Relaxed structures from a DFT study of interstitial H near the interface of monoclinic HfO2(001) on amorphous SiO2

They can include metastable forms and reference structures, such as a clean host or a free molecule. Learned potentials proposed many of the starting structures, and made any amorphous part.

A periodic cell (HHf50O178Si39, charge +1), relaxed in r2SCAN:
268
Lattice="11.4649 0 0 0.1224 11.5557 0 0 0 26.6217" pbc="T T T"
O 0.519 4.047 0.028
O 3.36 11.285 0.007
O 10.385 1.841 0.059
O 2.845 8.635 0.098
O 7.915 8.816 0.107
O 1.127 6.737 0.185
O 6.336 4.206 0.282
O 2.683 2.17 0.518
O 9.691 5.325 0.481
O 0.567 9.327 0.506
O 7.389 0.238 0.625
Hf 5.628 11.38 0.728
O 5.417 7.026 0.753
Hf 3.514 6.783 0.964
Hf 9.976 9.017 0.975
Hf 0.591 2.231 1.22
H 2.967 1.644 1.29
Hf 7.916 4.499 1.278
Hf 9.064 0.743 1.397
Hf 4.949 3.304 1.416
Hf 2.368 10.079 1.549
Hf 0.139 5.593 1.574
O 3.675 4.874 1.718
Hf 6.816 7.958 1.67
O 1.181 0.353 1.757
O 8.333 2.66 1.831
O 5.879 9.711 1.903
O 10.637 7.356 1.998
O 5.521 1.479 2.382
O 10.127 10.68 2.39
O 0.881 3.759 2.521
O 7.761 6.169 2.465
O 3.281 8.378 2.564
O 10.759 1.737 2.733
O 8.611 8.659 2.721
O 3.896 11.015 2.67
O 6.346 4.019 2.829
O 1.733 6.251 2.778
O 3.502 2.796 3.119
O 10.29 5.098 3.187
O 8.127 0.528 3.286
O 1.244 9.742 3.266
O 5.876 7.568 3.493
Hf 0.209 0.003 3.664
Hf 7.166 2.269 3.719
Hf 2.637 4.577 3.671
Hf 9.498 6.974 3.717
Hf 4.844 9.351 3.735
Hf 3.99 1.055 4.032
Hf 1.785 7.918 4.139
Hf 8.67 10.279 4.111
Hf 10.858 3.363 4.171
Hf 6.325 5.694 4.197
O 1.949 0.764 4.394
O 8.869 3.024 4.521
O 4.329 5.336 4.467
O 6.657 10.011 4.462
O 11.243 7.533 4.557
O 5.873 1.304 5.045
O 10.556 10.552 5.04
O 1.321 3.635 5.075
O 8.229 5.928 5.118
O 3.661 8.241 5.148
O 11.164 1.469 5.323
O 4.368 10.728 5.311
O 6.614 3.773 5.39
O 2.073 6.078 5.397
O 8.965 8.383 5.37
O 3.6 2.078 5.862
O 10.506 4.395 5.946
O 1.371 8.968 5.904
O 8.283 11.29 5.928
O 5.957 6.584 6.05
Hf 1.602 1.729 6.284
Hf 6.282 10.949 6.303
Hf 8.484 4.049 6.368
Hf 3.926 6.344 6.384
Hf 10.862 8.608 6.35
Hf 9.91 0.411 6.719
Hf 5.326 2.745 6.729
Hf 3.114 9.645 6.744
Hf 0.787 5.061 6.792
Hf 7.709 7.339 6.804
O 2.157 11.445 7.031
O 8.984 2.233 7.135
O 4.382 4.53 7.144
O 6.721 9.112 7.096
O 11.332 6.853 7.235
O 10.889 10.264 7.635
O 6.215 1.036 7.657
O 1.658 3.342 7.694
O 8.582 5.641 7.773
O 4.008 7.942 7.759
O 0.108 1.278 7.94
O 4.784 10.508 7.916
O 7.021 3.613 8.001
O 2.45 5.904 8.034
O 9.357 8.181 8.028
O 8.836 0.073 8.517
O 4.269 2.414 8.526
O 2.009 9.288 8.494
O 11.16 4.697 8.613
O 6.672 7.023 8.682
Hf 7.918 1.862 8.918
Hf 5.67 8.796 8.948
Hf 1.094 11.105 8.88
Hf 3.328 4.199 8.984
Hf 10.236 6.505 9.081
Hf 4.706 0.586 9.291
Hf 0.163 2.884 9.375
Hf 9.385 9.818 9.364
Hf 7.103 5.196 9.456
Hf 2.498 7.547 9.463
O 2.711 0.237 9.664
O 7.394 9.529 9.718
O 9.642 2.426 9.871
O 5.098 4.871 9.867
O 0.536 7.086 9.922
O 11.268 10.121 10.197
O 6.595 0.83 10.253
O 2.028 3.166 10.294
O 8.974 5.37 10.406
O 4.437 7.723 10.389
O 0.465 0.983 10.54
O 7.34 3.281 10.543
O 5.137 10.223 10.507
O 2.836 5.594 10.638
O 9.695 7.914 10.72
O 4.32 1.612 11.065
O 2.117 8.831 11.102
O 8.972 10.945 11.132
O 11.258 3.855 11.259
Hf 2.315 1.198 11.533
O 6.717 6.097 11.517
Hf 9.22 3.61 11.608
Hf 4.709 5.903 11.646
Hf 7.062 10.451 11.606
Hf 0.118 8.241 11.715
Hf 6.133 2.183 11.806
Hf 10.756 11.529 11.834
Hf 3.862 9.454 11.906
Hf 1.555 4.583 12.042
O 3.031 11.131 12.348
Hf 8.413 7.016 12.387
O 7.523 8.744 12.36
O 5.008 3.841 12.498
O 1.467 6.868 12.572
O 11.001 9.824 12.703
O 9.641 1.647 12.798
O 2.54 2.878 12.843
O 7.215 0.654 12.88
O 4.011 7.696 13.003
O 0.705 0.652 13.138
O 7.609 3.059 13.058
O 9.356 4.925 13.101
O 5.461 10.492 13.086
O 10.485 7.062 13.167
O 3.286 5.38 13.282
O 4.774 1.575 13.606
Si 3.994 3.083 13.553
Si 2.716 6.875 13.6
Si 8.252 1.691 13.658
O 0.477 4.772 13.663
Si 10.591 5.579 13.949
Si 5.03 0.026 14.249
O 1.598 9.819 14.261
O 8.068 6.925 14.357
Si 0.838 11.29 14.465
O 10.786 11.036 15.036
O 3.87 3.493 15.065
O 2.291 7.399 15.073
O 3.926 11.004 15.086
O 8.204 1.659 15.28
O 6.139 0.23 15.391
O 10.413 5.404 15.548
Si 1.589 8.793 15.534
O 8.934 9.133 15.521
O 1.531 0.414 15.71
Si 8.21 7.68 15.76
O 11.497 8.64 15.921
Si 10.331 9.785 15.979
Si 6.887 1.373 16.241
Si 2.9 11.112 16.316
O 5.996 2.73 16.422
O 6.747 7.86 16.4
Si 4.602 3.574 16.491
O 2.413 9.594 16.693
O 4.772 5.154 16.768
O 9.022 6.928 16.976
Si 10.245 5.881 17.084
O 3.538 2.966 17.532
O 10.216 10.338 17.477
O 3.425 0.313 17.575
O 0.136 6.606 17.592
O 4.553 7.704 17.649
O 7.193 0.772 17.709
Si 6.065 8.308 17.779
Si 4.181 6.141 17.917
O 6.301 9.894 17.876
O 2.599 5.978 18.095
O 9.999 4.709 18.221
Si 3.084 1.683 18.384
O 1.506 1.695 18.698
Si 7.023 11.07 18.721
Si 1.2 6.375 18.777
Si 10.059 10.579 19.052
O 6.637 7.673 19.177
O 4.937 5.655 19.261
O 10.738 0.365 19.447
O 8.463 10.672 19.37
O 1.372 7.716 19.647
O 3.98 1.724 19.712
Si 10.698 4.388 19.682
O 0.642 5.19 19.728
Si 0.376 1.47 19.84
O 10.758 9.366 19.877
O 5.946 11.373 19.888
O 11.007 2.837 19.968
Si 6.118 6.414 20.049
O 7.349 5.418 20.314
Si 0.733 8.923 20.48
O 1.813 10.143 20.458
Si 4.82 0.776 20.704
O 9.777 4.852 20.936
O 1.171 1.021 21.208
Si 8.305 5.007 21.549
O 5.456 6.801 21.493
O 5.838 1.689 21.555
Si 2.184 11.257 21.587
O 3.792 11.552 21.581
O 5.187 4.165 22.001
O 0.53 8.502 22.041
O 7.728 3.6 22.183
Si 6.232 2.99 22.398
Si 5.022 5.676 22.571
O 8.267 6.208 22.669
O 1.693 10.636 23.035
O 3.535 5.806 23.133
Si 0.72 9.353 23.397
O 6.027 2.485 23.942
O 5.995 5.787 23.865
Si 7.371 6.598 23.977
O 10.748 9.829 23.952
O 10.006 0.703 24.297
O 7.035 8.15 24.266
O 11.134 3.009 24.387
O 1.722 4.581 24.359
O 8.219 10.382 24.5
O 3.495 1.467 24.568
Si 3.202 5.165 24.586
O 1.315 8.424 24.584
O 10.76 5.546 24.727
Si 9.743 10.752 24.79
Si 4.786 2.446 24.946
Si 0.316 4.347 25.037
Si 10.973 1.625 25.146
O 4.129 3.905 25.061
O 8.176 6.051 25.278
Si 7.214 9.39 25.305
O 1.025 1.065 25.576
O 3.382 6.239 25.719
Si 9.713 6.254 25.728
Si 2.638 0.978 25.831
O 5.89 10.182 25.757
O 10.151 7.763 25.979
Si 1.346 8.222 26.177
O 5.163 1.859 26.429
O 9.925 10.769 26.413

A periodic cell (HHf50O178Si39, charge -1), relaxed in r2SCAN:
268
Lattice="11.4649 0 0 0.1224 11.5557 0 0 0 26.6217" pbc="T T T"
O 0.531 4.103 0.023
O 10.442 1.845 0.088
O 2.898 8.633 0.05
O 7.936 8.874 0.116
O 1.186 6.745 0.182
O 3.514 11.441 0.216
O 6.166 4.214 0.313
O 9.66 5.316 0.541
O 0.603 9.296 0.52
O 7.47 0.299 0.605
H 3.128 1.443 0.656
O 5.441 7.075 0.731
Hf 5.678 11.459 0.691
Hf 3.537 6.774 0.929
O 2.886 2.349 0.984
Hf 10.009 9.036 0.983
Hf 0.83 2.204 1.149
Hf 7.782 4.514 1.242
Hf 9.137 0.815 1.389
Hf 4.786 3.243 1.455
Hf 2.424 10.113 1.526
Hf 0.161 5.582 1.567
Hf 6.819 8.02 1.666
O 1.161 0.279 1.757
O 8.31 2.704 1.825
O 3.655 4.934 1.817
O 5.864 9.764 1.901
O 10.644 7.36 1.998
O 5.509 1.459 2.405
O 10.138 10.707 2.402
O 0.955 3.788 2.528
O 7.758 6.2 2.451
O 3.303 8.377 2.557
O 10.843 1.769 2.718
O 8.625 8.688 2.724
O 6.348 4.057 2.844
O 1.69 6.307 2.806
O 3.848 10.988 2.812
O 10.343 5.122 3.224
O 8.161 0.575 3.301
O 1.267 9.753 3.284
O 3.731 2.964 3.442
O 5.905 7.607 3.497
Hf 0.225 0.019 3.633
Hf 7.162 2.306 3.698
Hf 2.639 4.643 3.711
Hf 9.51 6.98 3.692
Hf 4.841 9.376 3.74
Hf 3.996 1.076 4.054
Hf 10.892 3.359 4.123
Hf 1.786 7.952 4.111
Hf 8.68 10.317 4.091
Hf 6.33 5.722 4.171
O 1.946 0.848 4.386
O 8.88 3.054 4.506
O 4.335 5.475 4.484
O 6.664 10.049 4.465
O 11.238 7.571 4.559
O 10.561 10.557 5.045
O 5.893 1.32 5.07
O 1.325 3.638 5.11
O 8.235 5.941 5.115
O 3.655 8.264 5.16
O 11.152 1.475 5.332
O 6.612 3.791 5.396
O 2.067 6.082 5.416
O 8.959 8.395 5.377
O 4.383 10.735 5.363
O 1.374 8.967 5.93
O 8.294 11.301 5.94
O 3.611 1.981 5.986
O 10.515 4.393 5.955
O 5.975 6.603 6.074
Hf 1.598 1.744 6.281
Hf 8.5 4.063 6.332
Hf 10.863 8.626 6.332
Hf 6.292 10.971 6.298
Hf 3.939 6.371 6.372
Hf 9.918 0.422 6.698
Hf 5.334 2.754 6.72
Hf 3.115 9.66 6.737
Hf 0.782 5.068 6.778
Hf 7.72 7.356 6.785
O 2.114 11.434 7.027
O 8.977 2.241 7.131
O 4.356 4.531 7.127
O 6.726 9.13 7.11
O 11.318 6.859 7.235
O 10.887 10.282 7.646
O 6.226 1.053 7.676
O 1.663 3.359 7.72
O 8.587 5.66 7.771
O 4.014 7.967 7.773
O 4.787 10.529 7.939
O 0.106 1.3 7.952
O 7.027 3.635 7.998
O 2.451 5.93 8.046
O 9.36 8.2 8.042
O 8.838 0.088 8.528
O 2.017 9.305 8.518
O 4.316 2.453 8.577
O 11.16 4.709 8.628
O 6.68 7.042 8.697
Hf 7.917 1.875 8.897
Hf 5.673 8.811 8.938
Hf 1.09 11.114 8.87
Hf 3.324 4.213 8.971
Hf 10.236 6.516 9.065
Hf 4.714 0.602 9.284
Hf 0.17 2.897 9.369
Hf 7.108 5.209 9.425
Hf 2.497 7.559 9.449
Hf 9.385 9.839 9.351
O 2.71 0.265 9.659
O 7.399 9.539 9.731
O 9.645 2.44 9.869
O 5.097 4.909 9.854
O 0.532 7.107 9.922
O 11.263 10.123 10.206
O 6.6 0.833 10.26
O 2.031 3.172 10.311
O 8.965 5.377 10.402
O 4.43 7.733 10.4
O 0.463 0.989 10.549
O 7.332 3.29 10.536
O 5.139 10.228 10.516
O 2.827 5.597 10.641
O 9.691 7.908 10.742
O 4.323 1.597 11.091
O 2.108 8.838 11.117
O 8.972 10.95 11.146
O 11.257 3.868 11.265
Hf 2.318 1.204 11.527
O 6.715 6.111 11.527
Hf 9.215 3.62 11.582
Hf 4.71 5.921 11.624
Hf 7.062 10.452 11.604
Hf 0.112 8.245 11.713
Hf 6.137 2.187 11.793
Hf 10.757 11.529 11.829
Hf 3.853 9.461 11.899
Hf 1.557 4.585 12.035
Hf 8.41 7.018 12.373
O 7.528 8.752 12.38
O 3.019 11.136 12.358
O 5.006 3.843 12.479
O 1.458 6.872 12.574
O 11.007 9.831 12.716
O 9.643 1.649 12.796
O 7.21 0.659 12.883
O 2.538 2.881 12.856
O 4.002 7.719 13.018
O 7.609 3.065 13.053
O 9.354 4.931 13.08
O 5.453 10.495 13.091
O 0.691 0.652 13.156
O 10.478 7.069 13.199
O 3.29 5.392 13.271
Si 4.001 3.092 13.539
O 4.774 1.585 13.626
Si 8.253 1.696 13.645
Si 2.712 6.881 13.592
O 0.481 4.78 13.671
Si 10.582 5.569 13.941
Si 5.022 0.031 14.245
O 1.591 9.808 14.271
O 8.029 6.892 14.353
Si 0.822 11.275 14.466
O 3.909 3.543 15.044
O 2.285 7.386 15.076
O 3.922 11.014 15.097
O 10.777 11.018 15.058
O 8.206 1.659 15.27
O 6.14 0.218 15.387
O 10.351 5.334 15.533
Si 1.585 8.778 15.538
O 8.927 9.1 15.468
O 1.513 0.396 15.719
Si 8.197 7.656 15.743
O 11.495 8.621 15.936
Si 10.31 9.748 15.967
Si 6.893 1.361 16.226
Si 2.887 11.1 16.318
O 6.001 2.716 16.424
O 6.751 7.846 16.426
Si 4.615 3.571 16.481
O 2.415 9.578 16.693
O 4.804 5.138 16.81
O 9.036 6.927 16.958
Si 10.221 5.836 17.061
O 3.521 2.948 17.479
O 0.158 6.5 17.52
O 10.13 10.261 17.47
O 3.396 0.299 17.589
O 7.209 0.754 17.688
O 4.553 7.679 17.675
Si 6.065 8.289 17.805
O 6.286 9.879 17.893
Si 4.191 6.115 17.955
O 2.61 5.923 18.12
O 9.935 4.706 18.231
Si 3.048 1.691 18.357
O 1.46 1.733 18.622
Si 1.181 6.308 18.748
Si 7.004 11.074 18.716
Si 10.017 10.544 19.04
O 6.633 7.66 19.205
O 4.942 5.644 19.304
O 10.718 0.336 19.354
O 8.431 10.67 19.388
O 1.302 7.671 19.58
O 3.927 1.76 19.694
Si 10.642 4.363 19.687
O 0.602 5.14 19.707
Si 0.335 1.456 19.764
O 5.918 11.428 19.849
O 10.935 2.8 19.921
O 10.7 9.336 19.879
Si 6.115 6.411 20.102
O 1.764 10.092 20.321
O 7.351 5.426 20.373
Si 0.689 8.871 20.445
Si 4.769 0.798 20.68
O 9.749 4.814 20.963
O 1.151 0.988 21.098
O 5.443 6.817 21.53
Si 2.135 11.2 21.46
O 3.741 11.496 21.468
O 5.757 1.705 21.559
Si 8.285 4.967 21.615
O 5.211 4.196 22.026
O 0.524 8.416 21.995
O 7.703 3.548 22.205
Si 6.188 2.972 22.453
Si 5.007 5.691 22.621
O 8.253 6.148 22.752
O 1.601 10.564 22.851
O 3.51 5.791 23.14
Si 0.708 9.28 23.363
O 5.957 5.84 23.922
O 10.732 9.74 23.912
O 5.973 2.455 23.969
Si 7.355 6.608 24.048
O 10.225 0.654 24.309
O 1.585 4.738 24.282
O 7.106 8.185 24.27
O 11.093 3.023 24.4
O 3.633 1.076 24.489
O 1.306 8.349 24.548
O 8.288 10.437 24.502
Si 3.128 5.064 24.553
O 10.638 5.531 24.747
Si 9.836 10.749 24.79
Si 4.665 2.253 24.921
O 3.886 3.666 24.864
Si 0.249 4.369 25.039
Si 11.111 1.638 25.209
Si 7.272 9.449 25.302
Si 2.712 11.554 25.273
O 8.099 6.056 25.385
O 1.175 1.319 25.726
O 5.938 10.235 25.719
O 3.457 6.035 25.754
Si 9.661 6.242 25.801
O 10.123 7.749 26.012
Si 1.386 8.231 26.159
O 5.166 1.86 26.426
O 9.997 10.749 26.409

A periodic cell (HHf50O178Si39, net moment 1 μB), relaxed in r2SCAN:
268
Lattice="11.4649 0 0 0.1224 11.5557 0 0 0 26.6217" pbc="T T T"
O 0.506 4.054 0.048
O 10.673 1.673 0.056
O 2.853 8.61 0.07
O 7.928 8.816 0.106
O 1.127 6.714 0.174
O 6.191 4.165 0.312
O 0.574 9.308 0.51
O 7.431 0.276 0.629
O 9.671 5.293 0.562
O 5.487 7.102 0.669
Hf 5.658 11.435 0.708
O 2.847 2.833 0.789
Hf 9.988 9.011 0.946
Hf 3.606 6.814 0.962
Hf 0.851 2.248 1.239
Hf 7.805 4.503 1.252
Hf 9.149 0.785 1.36
Hf 4.826 3.249 1.482
Hf 2.408 10.09 1.536
Hf 0.147 5.592 1.592
Hf 6.842 7.995 1.691
O 1.262 0.346 1.777
O 8.375 2.689 1.774
O 3.813 5.039 1.92
O 5.904 9.749 1.911
O 10.635 7.361 1.996
O 5.53 1.475 2.397
O 10.166 10.701 2.351
O 7.765 6.188 2.466
O 0.937 3.817 2.577
O 3.319 8.391 2.557
O 10.849 1.768 2.725
O 8.637 8.689 2.721
O 3.908 11.01 2.705
O 1.703 6.305 2.812
O 6.393 4.028 2.858
O 10.335 5.131 3.247
O 8.19 0.562 3.264
O 3.612 2.893 3.315
O 1.269 9.757 3.271
O 5.873 7.575 3.487
Hf 0.236 0.028 3.647
Hf 7.197 2.284 3.712
Hf 2.661 4.664 3.723
Hf 9.518 6.985 3.714
Hf 4.862 9.375 3.736
Hf 4.008 1.068 4.044
Hf 1.796 7.953 4.131
Hf 8.696 10.312 4.09
Hf 10.901 3.372 4.16
Hf 6.343 5.704 4.199
O 1.969 0.801 4.404
O 8.897 3.04 4.515
O 6.684 10.027 4.467
O 4.365 5.376 4.556
O 11.254 7.572 4.561
O 5.906 1.32 5.049
O 10.572 10.567 5.028
O 1.346 3.645 5.126
O 8.245 5.942 5.126
O 3.673 8.263 5.158
O 11.181 1.477 5.334
O 4.395 10.741 5.331
O 6.638 3.785 5.412
O 2.092 6.093 5.42
O 8.978 8.399 5.381
O 3.631 2.025 5.94
O 1.386 8.982 5.923
O 8.305 11.318 5.919
O 10.529 4.395 5.969
O 5.988 6.619 6.071
Hf 1.622 1.744 6.295
Hf 10.88 8.62 6.349
Hf 6.308 10.967 6.301
Hf 8.513 4.061 6.362
Hf 3.957 6.361 6.401
Hf 9.932 0.424 6.707
Hf 5.349 2.757 6.736
Hf 3.134 9.659 6.747
Hf 0.805 5.064 6.8
Hf 7.735 7.356 6.803
O 2.158 11.445 7.04
O 9 2.241 7.141
O 6.753 9.137 7.118
O 4.402 4.54 7.172
O 11.343 6.86 7.241
O 10.904 10.283 7.636
O 6.24 1.05 7.667
O 1.685 3.352 7.729
O 8.603 5.657 7.78
O 4.031 7.966 7.779
O 4.805 10.525 7.93
O 0.125 1.294 7.954
O 7.049 3.628 8.014
O 9.381 8.195 8.047
O 2.471 5.921 8.054
O 8.846 0.079 8.518
O 2.028 9.298 8.511
O 4.315 2.437 8.567
O 11.181 4.706 8.633
O 6.692 7.035 8.698
Hf 7.936 1.872 8.916
Hf 1.11 11.113 8.88
Hf 3.346 4.209 8.997
Hf 5.69 8.808 8.951
Hf 10.254 6.512 9.084
Hf 4.728 0.596 9.294
Hf 0.187 2.892 9.385
Hf 9.4 9.837 9.361
Hf 7.125 5.206 9.451
Hf 2.515 7.558 9.466
O 2.728 0.25 9.672
O 7.417 9.526 9.744
O 9.663 2.43 9.881
O 5.12 4.891 9.881
O 0.552 7.099 9.93
O 11.278 10.126 10.201
O 6.615 0.833 10.261
O 2.048 3.168 10.321
O 8.989 5.369 10.41
O 4.452 7.73 10.406
O 5.156 10.226 10.519
O 0.483 0.987 10.554
O 7.355 3.286 10.551
O 2.851 5.595 10.653
O 9.713 7.901 10.75
O 4.34 1.601 11.09
O 2.127 8.834 11.12
O 8.988 10.954 11.143
O 11.275 3.863 11.274
Hf 2.335 1.199 11.541
O 6.738 6.112 11.54
Hf 9.235 3.616 11.605
Hf 4.731 5.912 11.649
Hf 7.081 10.449 11.617
Hf 0.132 8.235 11.727
Hf 6.153 2.185 11.807
Hf 10.773 11.53 11.836
Hf 3.874 9.455 11.91
Hf 1.574 4.581 12.053
Hf 8.433 7.02 12.404
O 7.558 8.756 12.399
O 3.04 11.13 12.364
O 5.026 3.841 12.501
O 1.48 6.862 12.581
O 11.021 9.825 12.71
O 9.66 1.646 12.807
O 7.229 0.655 12.888
O 2.557 2.875 12.864
O 4.02 7.709 13.024
O 7.627 3.061 13.066
O 9.375 4.927 13.103
O 5.471 10.489 13.097
O 0.713 0.643 13.159
O 10.503 7.062 13.211
O 3.308 5.384 13.289
O 4.795 1.579 13.628
Si 4.017 3.086 13.558
Si 2.73 6.873 13.607
Si 8.269 1.691 13.659
O 0.499 4.771 13.684
Si 10.604 5.566 13.967
Si 5.039 0.025 14.254
O 1.603 9.797 14.276
O 8.076 6.903 14.381
Si 0.838 11.267 14.472
O 10.786 11.009 15.042
O 3.91 3.517 15.067
O 2.296 7.379 15.087
O 3.931 11.017 15.097
O 8.217 1.653 15.282
O 6.155 0.209 15.395
Si 1.6 8.773 15.55
O 10.397 5.342 15.564
O 8.941 9.103 15.553
O 1.521 0.383 15.732
Si 8.226 7.645 15.788
O 11.512 8.626 15.959
Si 10.337 9.764 15.995
Si 6.905 1.351 16.24
Si 2.903 11.094 16.326
O 6.005 2.699 16.445
O 6.768 7.803 16.449
Si 4.617 3.553 16.505
O 2.44 9.569 16.699
O 4.805 5.121 16.825
O 9.055 6.9 16.999
Si 10.255 5.826 17.1
O 3.525 2.935 17.512
O 10.217 10.341 17.483
O 3.417 0.287 17.596
O 0.177 6.514 17.575
O 7.227 0.741 17.7
O 4.567 7.667 17.693
Si 6.08 8.274 17.817
O 6.316 9.863 17.88
Si 4.206 6.103 17.971
O 2.628 5.912 18.155
O 9.988 4.683 18.268
Si 3.078 1.667 18.387
O 1.501 1.687 18.71
Si 7.038 11.047 18.714
Si 1.209 6.315 18.794
Si 10.061 10.555 19.06
O 6.645 7.666 19.229
O 4.97 5.633 19.316
O 8.467 10.645 19.381
O 10.739 0.338 19.464
O 1.36 7.676 19.63
O 3.986 1.727 19.707
Si 10.683 4.356 19.733
O 0.627 5.16 19.766
Si 0.38 1.44 19.86
O 10.746 9.324 19.863
O 5.957 11.373 19.863
O 11.006 2.803 20.005
Si 6.138 6.407 20.112
O 7.376 5.427 20.391
O 1.799 10.102 20.397
Si 0.722 8.881 20.468
Si 4.825 0.761 20.686
O 9.768 4.8 21.002
O 1.188 0.966 21.208
Si 2.203 11.187 21.545
O 3.806 11.492 21.52
O 5.828 1.666 21.556
Si 8.3 4.968 21.636
O 5.465 6.788 21.551
O 5.16 4.145 21.993
O 0.511 8.454 22.022
O 7.691 3.56 22.233
Si 6.184 2.961 22.428
Si 5.003 5.642 22.6
O 8.255 6.134 22.791
O 1.767 10.51 22.963
O 3.511 5.801 23.136
Si 0.707 9.322 23.377
O 5.955 5.694 23.912
O 10.736 9.877 23.858
O 5.92 2.453 23.954
Si 7.317 6.521 24.08
O 9.832 0.735 24.322
O 1.584 4.777 24.342
O 6.963 8.071 24.329
O 11.359 2.836 24.414
O 8.189 10.284 24.434
O 3.445 1.278 24.499
Si 3.124 5.144 24.568
O 1.261 8.402 24.587
O 10.559 5.334 24.744
Si 9.69 10.735 24.733
Si 4.652 2.323 24.93
O 3.893 3.752 24.964
O 0.913 0.419 25.054
Si 11.062 1.417 25.09
Si 0.264 4.274 25.057
Si 7.193 9.351 25.315
O 8.081 5.988 25.418
Si 2.408 0.753 25.646
O 3.433 6.104 25.775
Si 9.657 6.17 25.789
O 5.9 10.192 25.763
O 10.13 7.681 25.968
Si 1.344 8.2 26.183
O 5.086 1.81 26.416
O 9.903 10.71 26.35
H 2.791 3.314 26.57
O 3.303 11.265 26.613
